Relaxed crystal structures

Zr4Ru2In5 (P2/m), relaxed in r2SCAN:
{"group": "P2/m", "cell": {"a": 7.627, "b": 3.271, "c": 9.381, "beta": 94.06}, "sites": [["Zr", "2m", 0.2913, 0, 0.5605], ["Zr", "2m", 0.316, 0, 0.1469], ["Ru", "2n", 0.4177, 0.5, 0.3576], ["In", "1b", 0, 0.5, 0], ["In", "2n", 0.0382, 0.5, 0.3297], ["In", "2n", 0.3387, 0.5, 0.8579]]}

ZrRuSb (F-43m), relaxed in PBEsol:
{"group": "F-43m", "cell": {"a": 6.269}, "sites": [["Zr", "4a", 0, 0, 0], ["Ru", "4c", 0.25, 0.25, 0.25], ["Sb", "4b", 0.5, 0.5, 0.5]]}
